Relaxed structures from a DFT study of the aqueous equilibrium [TaF6]⁻ + F⁻ ⇌ [TaF7]²⁻

They can include metastable forms and fragments. Learned potentials proposed many of the starting structures.

A dissolved species (7 F and 1 Ta atoms, charge -2, singlet), relaxed in B3LYP-D4 in a continuum of water:
8
pbc="F F F"
Ta 0.044 -0.021 -0.015
F -0.746 0.419 1.761
F 0.036 -1.789 0.867
F 1.423 1.173 0.742
F 0.008 -0.071 -1.992
F -0.718 1.764 -0.453
F 1.774 -0.857 -0.542
F -1.821 -0.619 -0.367

A dissolved species (7 F and 1 Ta atoms, charge -2, singlet), relaxed in B3LYP-D4 in a continuum of water:
8
pbc="F F F"
Ta -0.026 -0.013 0.041
F 0.626 -1.83 0.469
F -0.066 1.668 -1.024
F 0.358 -0.755 -1.772
F -1.168 -0.62 1.556
F 1.937 0.283 0.021
F -1.842 -0.108 -0.728
F 0.182 1.375 1.437

A dissolved species (7 F and 1 Ta atoms, charge -2, singlet), relaxed in B3LYP-D4 in a continuum of water:
8
pbc="F F F"
Ta -0.017 0.026 -0.039
F -1.706 0.918 -0.585
F -1.4 -1.331 0.362
F 0.874 -1.028 1.417
F 1.682 1.012 0.191
F 0.328 0.796 -1.841
F -0.494 1.101 1.552
F 0.733 -1.494 -1.057

A dissolved species (7 F and 1 Ta atoms, charge -2, singlet), relaxed in B3LYP-D4 in a continuum of water:
8
pbc="F F F"
Ta 0.035 -0.028 0.022
F -1.882 -0.285 0.474
F -0.832 0.752 -1.604
F -0.191 1.844 0.638
F 1.575 -1.23 0.412
F -0.346 -1.651 -1.038
F 1.565 0.82 -0.898
F 0.076 -0.223 1.994

A dissolved species (7 F and 1 Ta atoms, charge -2, singlet), relaxed in B3LYP-D4 in a continuum of water:
8
pbc="F F F"
Ta -0.02 0.014 0.042
F 0.899 -0.563 -1.646
F -0.828 1.248 -1.275
F -1.796 0.428 0.833
F -1.141 -1.518 -0.515
F 0.323 0.515 1.936
F 1.118 -1.46 0.707
F 1.446 1.336 -0.083

A dissolved species with 12 outer waters (7 F, 24 H, 12 O and 1 Ta atoms, charge -2, singlet), relaxed in B3LYP-D4 in a continuum of water:
44
pbc="F F F"
Ta 0.471 0.829 -0.411
F 0.454 -0.704 0.785
F -0.188 1.981 -1.876
F 1.439 0.009 -1.914
F -1.133 1.288 0.682
F 2.348 0.767 0.238
F -0.959 -0.347 -1.258
F 0.871 2.648 0.259
O -2.728 3.146 -2.05
H -2.786 3.422 -1.104
H -1.805 2.836 -2.13
O 3.669 -1.661 0.447
H 3.256 -0.773 0.473
H 3.348 -2.038 -0.411
O -1.713 -2.84 -0.491
H -1.449 -1.921 -0.715
H -2.155 -2.765 0.368
O 0.748 -4.136 -0.359
H 1.153 -3.914 0.51
H -0.135 -3.697 -0.356
O 2.096 -3.357 1.967
H 2.661 -4.05 2.339
H 2.716 -2.737 1.509
O 2.484 -2.603 -1.847
H 2.04 -1.749 -2.002
H 1.81 -3.162 -1.383
O 3.103 3.702 1.518
H 2.801 4.579 1.798
H 2.327 3.306 1.074
O -2.64 3.674 0.686
H -3.491 3.335 1.051
H -2.026 2.922 0.783
O 6.42 -1.519 0.573
H 5.436 -1.58 0.525
H 6.7 -2.381 0.917
O -3.521 0.462 -1.956
H -3.374 1.434 -2.025
H -2.613 0.11 -1.858
O -3.73 0.164 0.799
H -3.812 0.226 -0.183
H -2.802 0.431 0.942
O -4.961 2.459 1.652
H -5.726 2.622 1.079
H -4.603 1.582 1.357

A dissolved species with 12 outer waters (7 F, 24 H, 12 O and 1 Ta atoms, charge -2, singlet), relaxed in B3LYP-D4 in a continuum of water:
44
pbc="F F F"
Ta -0.145 -0.611 1.656
F -0.031 -1.257 3.516
F -1.068 -0.255 -0.058
F -0.147 -2.44 0.907
F -0.873 0.965 2.543
F 1.755 -1.143 1.835
F -2.058 -1.217 2.024
F 0.917 0.857 0.845
O 0.473 3.407 0.009
H -0.062 3.359 -0.823
H 0.532 2.481 0.326
O -0.063 -1.973 -3.575
H 0.495 -1.971 -4.367
H -0.078 -1.031 -3.269
O 1.26 -3.127 -1.426
H 0.685 -2.956 -0.655
H 0.778 -2.744 -2.197
O -0.936 4.747 1.976
H -0.756 5.691 1.852
H -0.429 4.299 1.258
O -0.577 -3.915 4.287
H -1.389 -3.99 3.739
H -0.276 -3.006 4.102
O -0.931 3.144 -2.343
H -0.537 3.663 -3.061
H -0.637 2.212 -2.507
O 2.616 0.834 -2.241
H 2.816 1.684 -1.783
H 2.868 0.116 -1.611
O -2.816 -3.785 2.578
H -2.593 -2.858 2.347
H -3.654 -3.725 3.061
O 3.044 3.292 -0.989
H 3.188 3.994 -1.641
H 2.134 3.45 -0.637
O -0.056 0.549 -2.482
H 0.927 0.673 -2.372
H -0.378 0.283 -1.596
O 3.178 -1.316 -0.593
H 2.813 -1.145 0.296
H 2.553 -1.988 -0.963
O -4.217 -0.868 0.344
H -4.894 -1.408 0.778
H -3.425 -0.969 0.91
